Relaxed structures: LuNbN2

In LuNbN2, every Nb atom was replaced by V or Ta. Each began in the structure of LuNbN2, and the atoms and the lattice relaxed within its symmetry.

LuNbN2 (P63/mmc), relaxed in PBEsol (VASP):
{"group": "P6_3/mmc", "cell": {"a": 3.125, "c": 10.806}, "sites": [["Lu", "2a", 0, 0, 0], ["N", "4f", "1/3", "2/3", 0.6296], ["Nb", "2c", "1/3", "2/3", 0.25]]}

LuNbN2 (P63/mmc), relaxed in MS2 (VASP):
{"group": "P6_3/mmc", "cell": {"a": 3.144, "c": 10.869}, "sites": [["Lu", "2a", 0, 0, 0], ["N", "4f", "1/3", "2/3", 0.6278], ["Nb", "2c", "1/3", "2/3", 0.25]]}

LuNbN2 (P63/mmc), relaxed in SCAN+rVV10 (VASP):
{"group": "P6_3/mmc", "cell": {"a": 3.133, "c": 10.866}, "sites": [["Lu", "2a", 0, 0, 0], ["N", "4f", "1/3", "2/3", 0.6288], ["Nb", "2c", "1/3", "2/3", 0.25]]}

LuNbN2 (P63/mmc), relaxed in optB88-vdW (SIESTA):
{"group": "P6_3/mmc", "cell": {"a": 3.163, "c": 10.945}, "sites": [["Lu", "2a", 0, 0, 0], ["N", "4f", "1/3", "2/3", 0.6288], ["Nb", "2c", "1/3", "2/3", 0.25]]}

LuVN2 (P63/mmc), relaxed in PBEsol (VASP):
{"group": "P6_3/mmc", "cell": {"a": 3.031, "c": 10.447}, "sites": [["Lu", "2a", 0, 0, 0], ["N", "4f", "1/3", "2/3", 0.6361], ["V", "2c", "1/3", "2/3", 0.25]]}

LuVN2 (P63/mmc), relaxed in SCAN+rVV10 (VASP):
{"group": "P6_3/mmc", "cell": {"a": 3.043, "c": 10.478}, "sites": [["Lu", "2a", 0, 0, 0], ["N", "4f", "1/3", "2/3", 0.6352], ["V", "2c", "1/3", "2/3", 0.25]]}

LuVN2 (P63/mmc), relaxed in optB88-vdW (SIESTA):
{"group": "P6_3/mmc", "cell": {"a": 3.073, "c": 10.58}, "sites": [["Lu", "2a", 0, 0, 0], ["N", "4f", "1/3", "2/3", 0.6352], ["V", "2c", "1/3", "2/3", 0.25]]}

LuTaN2 (P63/mmc), relaxed in r2SCAN (VASP):
{"group": "P6_3/mmc", "cell": {"a": 3.138, "c": 10.909}, "sites": [["Lu", "2a", 0, 0, 0], ["N", "4f", "1/3", "2/3", 0.6293], ["Ta", "2c", "1/3", "2/3", 0.25]]}

LuTaN2 (P63/mmc), relaxed in PBEsol (VASP):
{"group": "P6_3/mmc", "cell": {"a": 3.119, "c": 10.821}, "sites": [["Lu", "2a", 0, 0, 0], ["N", "4f", "1/3", "2/3", 0.6301], ["Ta", "2c", "1/3", "2/3", 0.25]]}

LuTaN2 (P63/mmc), relaxed in SCAN+rVV10 (VASP):
{"group": "P6_3/mmc", "cell": {"a": 3.12, "c": 10.862}, "sites": [["Lu", "2a", 0, 0, 0], ["N", "4f", "1/3", "2/3", 0.6296], ["Ta", "2c", "1/3", "2/3", 0.25]]}

LuTaN2 (P63/mmc), relaxed in optB88-vdW (SIESTA):
{"group": "P6_3/mmc", "cell": {"a": 3.151, "c": 10.957}, "sites": [["Lu", "2a", 0, 0, 0], ["N", "4f", "1/3", "2/3", 0.6296], ["Ta", "2c", "1/3", "2/3", 0.25]]}

LuVN2 (P63/mmc), held on the lattice of LuNbN2, relaxed in r2SCAN (VASP):
{"group": "P6_3/mmc", "cell": {"a": 3.149, "c": 10.899}, "sites": [["Lu", "2a", 0, 0, 0], ["N", "4f", "1/3", "2/3", 0.6342], ["V", "2c", "1/3", "2/3", 0.25]]}

LuVN2 (P63/mmc), held on the lattice of LuNbN2, relaxed in PBEsol (VASP):
{"group": "P6_3/mmc", "cell": {"a": 3.125, "c": 10.807}, "sites": [["Lu", "2a", 0, 0, 0], ["N", "4f", "1/3", "2/3", 0.6354], ["V", "2c", "1/3", "2/3", 0.25]]}

LuVN2 (P63/mmc), held on the lattice of LuNbN2, relaxed in SCAN+rVV10 (VASP):
{"group": "P6_3/mmc", "cell": {"a": 3.133, "c": 10.866}, "sites": [["Lu", "2a", 0, 0, 0], ["N", "4f", "1/3", "2/3", 0.6344], ["V", "2c", "1/3", "2/3", 0.25]]}

LuVN2 (P63/mmc), held on the lattice of LuNbN2, relaxed in optB88-vdW (SIESTA):
{"group": "P6_3/mmc", "cell": {"a": 3.163, "c": 10.946}, "sites": [["Lu", "2a", 0, 0, 0], ["N", "4f", "1/3", "2/3", 0.6345], ["V", "2c", "1/3", "2/3", 0.25]]}
